Relaxed surfaces of TiNi4As2 (P42/mnm)

Miller indices refer to the conventional cell with roughly a = 6.8 Å, c = 3.6 Å. A slab's termination, or an adsorbate's site, needn't be the most stable one. Unless it was free, the lattice is the bulk crystal's, which may come from another functional.

A (211) slab (12 As, 24 Ni and 6 Ti atoms), relaxed in RPBE with the first 14 atoms held:
42
Lattice="7.9852 0 0 -3.5739 9.685 0 0 0 21.1709" pbc="T T F"
Ni 3.441 2.126 9.768
As 2.176 4.117 9.9
Ni 1.168 9.553 9.914
As 6.169 3.774 10.224
Ni 0.088 5.126 10.353
Ni -0.398 7.684 10.525
Ti 0.419 2.019 10.585
Ni 5.646 6.039 10.646
Ti 2.624 6.862 10.585
Ni -2.825 8.598 10.817
As 2.654 0.265 10.947
Ni 4.081 4.171 11.257
As 3.073 9.607 11.271
Ni 5.382 1.913 11.403
As 3.931 2.083 7.355
Ni 5.038 0.015 7.493
As -0.042 1.5 7.623
Ni 1.815 2.834 7.981
Ni 1.278 5.366 8.157
Ni 2.812 7.203 8.166
As 0.557 7.697 8.201
Ni -0.501 3.728 8.288
Ni -1.13 6.118 8.413
Ti -1.329 9.673 8.443
Ti 4.342 4.609 8.539
As 5.002 7.442 8.685
Ni 5.848 1.908 8.824
Ni 3.661 9.445 8.956
Ni 1.588 4.279 12.214
Ni 2.975 2.13 12.347
As 0.247 6.281 12.486
Ti 0.906 9.115 12.631
Ti -1.408 4.051 12.728
Ni -1.607 7.605 12.758
Ni 1.338 0.311 12.883
As 4.691 6.026 12.97
Ni 2.437 6.52 13.005
Ni 3.97 8.357 13.014
Ni 7.008 1.204 13.19
As 0.879 2.539 13.548
Ni 3.785 4.023 13.678
As 4.892 1.956 13.816

A (211) slab (12 As, 24 Ni and 6 Ti atoms), relaxed in RPBE with the first 23 atoms held:
42
Lattice="7.9852 0 0 -3.5739 9.685 0 0 0 21.1709" pbc="T T F"
As 3.931 2.083 6.105
Ni 5.038 0.015 6.243
As -0.042 1.5 6.373
Ni 1.815 2.834 6.731
Ni 1.278 5.366 6.907
Ni 2.812 7.203 6.916
Ni -0.501 3.728 7.038
As 0.557 7.697 6.951
Ni -1.13 6.118 7.163
Ti -1.329 9.673 7.193
Ti 4.342 4.609 7.289
As 5.002 7.442 7.435
Ni 5.848 1.908 7.574
Ni 3.661 9.445 7.706
Ni 3.441 2.126 8.518
As 2.176 4.117 8.65
Ni 1.168 9.553 8.664
As 6.169 3.774 8.974
Ni 0.088 5.126 9.103
Ti 0.419 2.019 9.335
Ti 2.624 6.862 9.335
Ni -0.398 7.684 9.275
Ni 5.646 6.039 9.396
Ni -2.807 8.562 9.491
As 2.675 0.26 9.779
As 6.721 0.017 9.954
Ni 4.038 4.278 10.043
Ni 5.291 1.935 10.185
Ni 1.556 4.273 10.979
Ni 2.93 2.161 11.129
As 0.216 6.282 11.236
Ti 1.036 9.077 11.362
Ti -1.448 4.054 11.483
Ni -1.628 7.635 11.481
Ni 1.25 0.34 11.603
As 4.676 6.07 11.746
Ni 2.41 6.5 11.75
Ni 3.905 8.367 11.689
Ni 6.956 1.242 11.932
As 0.836 2.553 12.333
Ni 3.826 4.029 12.452
As 4.845 1.925 12.603

A (211) slab with H added as an adsorbate (12 As, 1 H, 24 Ni and 6 Ti atoms), relaxed in RPBE with the first 23 atoms held:
43
Lattice="7.9852 0 0 -3.5739 9.685 0 0 0 21.1709" pbc="T T F"
As 3.931 2.083 6.105
Ni 5.038 0.015 6.243
As -0.042 1.5 6.373
Ni 1.815 2.834 6.731
Ni 1.278 5.366 6.907
Ni 2.812 7.203 6.916
Ni -0.501 3.728 7.038
As 0.557 7.697 6.951
Ni -1.13 6.118 7.163
Ti -1.329 9.673 7.193
Ti 4.342 4.609 7.289
As 5.002 7.442 7.435
Ni 5.848 1.908 7.574
Ni 3.661 9.445 7.706
Ni 3.441 2.126 8.518
As 2.176 4.117 8.65
Ni 1.168 9.553 8.664
As 6.169 3.774 8.974
Ni 0.088 5.126 9.103
Ti 0.419 2.019 9.335
Ti 2.624 6.862 9.335
Ni -0.398 7.684 9.275
Ni 5.646 6.039 9.396
Ni -2.809 8.556 9.509
As 2.637 0.306 9.743
Ni 4.045 4.267 10.049
As 3.114 9.642 9.961
Ni 5.328 1.912 10.203
Ni 1.615 4.316 10.962
Ni 3.014 2.198 11.156
As 0.164 6.218 11.232
Ti 0.823 9.06 11.396
Ti -1.334 3.948 11.49
As 4.562 6.076 11.648
Ni -1.644 7.581 11.58
Ni 2.315 6.689 11.711
Ni 3.958 8.415 11.736
Ni 1.446 0.287 11.775
Ni 7.056 1.202 11.886
As 0.897 2.54 12.264
Ni 4.375 3.904 12.444
H -1.011 8.846 12.467
As 4.883 1.664 12.666

A (211) slab with H added as an adsorbate (12 As, 1 H, 24 Ni and 6 Ti atoms), relaxed in RPBE with the first 23 atoms held:
43
Lattice="7.9852 0 0 -3.5739 9.685 0 0 0 21.1709" pbc="T T F"
As 3.931 2.083 6.105
Ni 5.038 0.015 6.243
As -0.042 1.5 6.373
Ni 1.815 2.834 6.731
Ni 1.278 5.366 6.907
Ni 2.812 7.203 6.916
Ni -0.501 3.728 7.038
As 0.557 7.697 6.951
Ni -1.13 6.118 7.163
Ti -1.329 9.673 7.193
Ti 4.342 4.609 7.289
As 5.002 7.442 7.435
Ni 5.848 1.908 7.574
Ni 3.661 9.445 7.706
Ni 3.441 2.126 8.518
As 2.176 4.117 8.65
Ni 1.168 9.553 8.664
As 6.169 3.774 8.974
Ni 0.088 5.126 9.103
Ti 0.419 2.019 9.335
Ti 2.624 6.862 9.335
Ni -0.398 7.684 9.275
Ni 5.646 6.039 9.396
Ni -2.808 8.559 9.49
As 2.664 0.276 9.778
Ni 4.042 4.256 10.04
As 3.15 9.68 9.966
Ni 5.301 1.923 10.203
Ni 1.614 4.341 10.963
Ni 2.97 2.185 11.156
As 0.127 6.235 11.255
Ti 1.008 9.071 11.362
Ti -1.398 3.964 11.496
Ni -1.678 7.607 11.531
As 4.53 6.064 11.616
Ni 1.347 0.355 11.705
Ni 2.291 6.686 11.712
Ni 3.943 8.41 11.785
Ni 7.001 1.254 11.91
As 0.858 2.59 12.264
Ni 4.265 3.919 12.447
H -2.486 8.657 12.592
As 4.837 1.693 12.675

A (211) slab with H added as an adsorbate (12 As, 1 H, 24 Ni and 6 Ti atoms), relaxed in RPBE with the first 23 atoms held:
43
Lattice="7.9852 0 0 -3.5739 9.685 0 0 0 21.1709" pbc="T T F"
As 3.931 2.083 6.105
Ni 5.038 0.015 6.243
As -0.042 1.5 6.373
Ni 1.815 2.834 6.731
Ni 1.278 5.366 6.907
Ni 2.812 7.203 6.916
Ni -0.501 3.728 7.038
As 0.557 7.697 6.951
Ni -1.13 6.118 7.163
Ti -1.329 9.673 7.193
Ti 4.342 4.609 7.289
As 5.002 7.442 7.435
Ni 5.848 1.908 7.574
Ni 3.661 9.445 7.706
Ni 3.441 2.126 8.518
As 2.176 4.117 8.65
Ni 1.168 9.553 8.664
As 6.169 3.774 8.974
Ni 0.088 5.126 9.103
Ti 0.419 2.019 9.335
Ti 2.624 6.862 9.335
Ni -0.398 7.684 9.275
Ni 5.646 6.039 9.396
Ni -2.808 8.577 9.49
As 2.661 0.271 9.794
As 6.709 0.007 9.951
Ni 4.049 4.267 10.038
Ni 5.326 1.926 10.229
Ni 1.633 4.345 10.948
Ni 2.945 2.172 11.151
As 0.155 6.238 11.258
Ti 1.022 9.053 11.365
Ti -1.427 3.995 11.504
Ni -1.647 7.625 11.465
Ni 1.309 0.346 11.7
As 4.597 6.095 11.681
Ni 2.331 6.623 11.725
Ni 3.916 8.383 11.745
Ni 6.968 1.174 12.012
As 0.809 2.62 12.209
Ni 4.092 3.974 12.445
As 4.82 1.787 12.655
H 4.392 9.632 12.731

A (211) slab with N added as an adsorbate (12 As, 1 N, 24 Ni and 6 Ti atoms), relaxed in RPBE with the first 23 atoms held:
43
Lattice="7.9852 0 0 -3.5739 9.685 0 0 0 21.1709" pbc="T T F"
As 3.931 2.083 6.105
Ni 5.038 0.015 6.243
As -0.042 1.5 6.373
Ni 1.815 2.834 6.731
Ni 1.278 5.366 6.907
Ni 2.812 7.203 6.916
Ni -0.501 3.728 7.038
As 0.557 7.697 6.951
Ni -1.13 6.118 7.163
Ti -1.329 9.673 7.193
Ti 4.342 4.609 7.289
As 5.002 7.442 7.435
Ni 5.848 1.908 7.574
Ni 3.661 9.445 7.706
Ni 3.441 2.126 8.518
As 2.176 4.117 8.65
Ni 1.168 9.553 8.664
As 6.169 3.774 8.974
Ni 0.088 5.126 9.103
Ti 0.419 2.019 9.335
Ti 2.624 6.862 9.335
Ni -0.398 7.684 9.275
Ni 5.646 6.039 9.396
Ni -2.869 8.523 9.535
As 2.644 0.246 9.759
As 6.725 0.042 9.947
Ni 4.054 4.25 10.025
Ni 5.284 1.936 10.176
Ni 1.592 4.364 10.982
Ni 2.936 2.168 11.082
As 0.171 6.257 11.19
Ti -1.452 4.103 11.48
Ni -1.672 7.608 11.488
Ni 1.255 0.352 11.588
As 4.601 6.065 11.644
Ti 1.079 9.192 11.578
Ni 3.847 8.442 11.844
Ni 7.004 1.39 11.882
Ni 2.308 6.584 11.991
As 0.937 2.597 12.347
Ni 3.648 4.123 12.449
As 4.885 2.148 12.571
N 2.211 8.284 12.686
